Relaxed structures: In0.25Al0.1875Ga0.5625N/AlN on GaN(0001)

Each layer is strained to the substrate's lattice, and an alloy is one quasirandom cell.

A superlattice of the two layers (Al29Ga13In6N48), relaxed in r2SCAN:
96
Lattice="6.364 0 0 -3.182 5.5114 0 0 0 30.7365" pbc="T T T"
N 4.925 0.901 0.638
N 3.195 3.803 0.642
N 1.467 0.9 0.656
N 0.01 3.633 0.697
Al 0.008 1.837 1.342
In 3.201 1.839 1.326
Ga -1.572 4.613 1.327
Ga 1.596 4.619 1.309
N 0.004 1.88 3.302
N -1.463 4.63 3.294
N 1.49 4.642 3.257
N 3.21 1.757 3.424
Al 0.029 3.697 3.918
Ga 1.605 0.925 3.963
Ga 4.786 0.901 4.007
In 3.179 3.716 4.07
N 0.157 3.757 5.815
N 1.693 0.968 5.899
N 4.703 0.816 6.004
N 3.075 3.646 6.204
Ga 3.19 1.809 6.706
In 0.012 1.864 6.687
In -1.522 4.596 6.748
Al 1.568 4.589 6.69
N 1.547 4.587 8.639
N 3.167 1.817 8.73
N -0.008 1.848 8.821
N -1.583 4.588 8.876
Ga 3.143 3.681 9.347
Ga 1.57 0.922 9.427
Ga 4.769 0.893 9.368
Ga 0.011 3.672 9.452
N 4.893 0.878 11.326
N 3.153 3.782 11.317
N 1.45 0.895 11.366
N -0.004 3.624 11.413
Al -0.016 1.824 12.023
In 3.18 1.824 12.036
Ga -1.6 4.6 11.987
Ga 1.568 4.604 12.017
N -0.018 1.871 13.975
N -1.477 4.626 13.956
N 1.449 4.63 13.973
N 3.17 1.731 14.14
Al -0.016 3.675 14.629
Ga 1.558 0.901 14.682
Ga 4.778 0.904 14.693
In 3.171 3.714 14.711
N -0.011 3.665 16.574
N 1.569 0.9 16.664
N 4.775 0.901 16.669
N 3.172 3.669 16.834
Al -0.009 1.835 17.219
Al 3.172 1.809 17.244
Al -1.581 4.585 17.256
Al 1.561 4.584 17.256
N -0.006 1.838 19.116
N 3.175 1.815 19.133
N -1.579 4.589 19.14
N 1.566 4.589 19.14
Al 1.585 0.913 19.7
Al 4.767 0.913 19.699
Al -0.006 3.666 19.718
Al 3.176 3.666 19.67
N 1.585 0.917 21.587
N 4.773 0.916 21.586
N -0.003 3.667 21.6
N 3.179 3.671 21.568
Al 3.18 1.837 22.146
Al -1.599 4.589 22.149
Al 1.594 4.589 22.149
Al -0.003 1.832 22.161
N 0 1.835 24.047
N 3.183 1.839 24.035
N -1.594 4.593 24.038
N 1.595 4.593 24.038
Al 1.595 0.919 24.607
Al 4.771 0.919 24.608
Al 0.001 3.677 24.598
Al 3.183 3.673 24.61
N 1.599 0.922 26.495
N 4.773 0.923 26.497
N 0.004 3.68 26.481
N 3.186 3.676 26.5
Al 0.006 1.846 27.045
Al 3.186 1.84 27.076
Al -1.581 4.596 27.057
Al 1.59 4.595 27.057
N 0.01 1.853 28.923
N -1.574 4.598 28.943
N 1.589 4.597 28.942
N 3.189 1.843 28.978
Al 1.574 0.919 29.512
Al 4.807 0.92 29.502
Al 0.007 3.673 29.525
Al 3.191 3.704 29.504

A superlattice of the two layers (Al29Ga12In7N48), relaxed in r2SCAN:
96
Lattice="6.364 0 0 -3.182 5.5114 0 0 0 30.7365" pbc="T T T"
N 3.209 1.745 0.609
N 1.492 4.632 0.62
N 0.001 1.879 0.713
N -1.466 4.618 0.658
Ga 1.626 0.925 1.281
Ga 4.761 0.902 1.331
Al 0.031 3.702 1.287
In 3.177 3.673 1.388
N 1.721 0.987 3.212
N 0.163 3.767 3.166
N 4.698 0.83 3.323
N 3.082 3.651 3.519
Ga 3.2 1.821 4.047
In 0.023 1.863 3.991
Al 1.578 4.601 4.009
In -1.519 4.613 4.057
N 1.562 4.6 5.948
N 3.179 1.828 6.053
N 0.007 1.857 6.124
N -1.57 4.602 6.181
Ga 1.58 0.93 6.741
Ga 4.786 0.905 6.674
Ga 3.157 3.696 6.651
Ga 0.023 3.682 6.751
N 4.912 0.891 8.62
N 3.171 3.799 8.607
N 1.466 0.906 8.68
N 0.01 3.634 8.714
Al -0.005 1.834 9.326
In 3.203 1.846 9.316
Ga -1.588 4.607 9.295
Ga 1.589 4.617 9.302
N 1.48 4.638 11.243
N -0.014 1.875 11.278
N -1.478 4.621 11.266
N 3.201 1.754 11.41
Ga 1.59 0.919 11.927
Al 0.016 3.692 11.892
Ga 4.775 0.896 11.991
In 3.166 3.712 12.053
N 0.151 3.748 13.789
N 1.678 0.965 13.859
N 4.696 0.809 13.978
N 3.064 3.641 14.179
Ga 3.177 1.799 14.668
In 0.003 1.856 14.666
In -1.531 4.593 14.702
Al 1.56 4.584 14.668
N 1.546 4.583 16.616
N 3.159 1.808 16.671
N -0.015 1.831 16.814
N -1.598 4.585 16.838
Al 3.142 3.656 17.242
Al 1.584 0.914 17.321
Al 4.742 0.894 17.269
Al -0.003 3.671 17.324
N 3.151 3.659 19.144
N 1.584 0.916 19.194
N 4.75 0.9 19.16
N -0.002 3.669 19.196
Al -0.016 1.826 19.729
Al 3.17 1.831 19.738
Al -1.61 4.581 19.719
Al 1.581 4.583 19.746
N -0.013 1.828 21.615
N 3.176 1.833 21.619
N -1.605 4.583 21.608
N 1.586 4.587 21.624
Al 1.582 0.91 22.17
Al 4.765 0.913 22.183
Al -0.011 3.668 22.172
Al 3.175 3.668 22.184
N 1.589 0.913 24.055
N 4.768 0.914 24.065
N -0.005 3.671 24.056
N 3.179 3.67 24.065
Al -0.001 1.834 24.614
Al 3.177 1.833 24.626
Al -1.594 4.59 24.622
Al 1.587 4.588 24.623
N 0.004 1.836 26.493
N 3.182 1.836 26.511
N -1.589 4.592 26.506
N 1.594 4.59 26.507
Al 1.587 0.918 27.068
Al 4.782 0.92 27.057
Al 0.001 3.668 27.062
Al 3.186 3.675 27.074
N 4.792 0.924 28.934
N 0.006 3.666 28.941
N 1.588 0.922 28.952
N 3.192 3.679 28.964
Al 0.002 1.84 29.534
Al 3.197 1.826 29.485
Al -1.569 4.597 29.514
Al 1.587 4.605 29.493
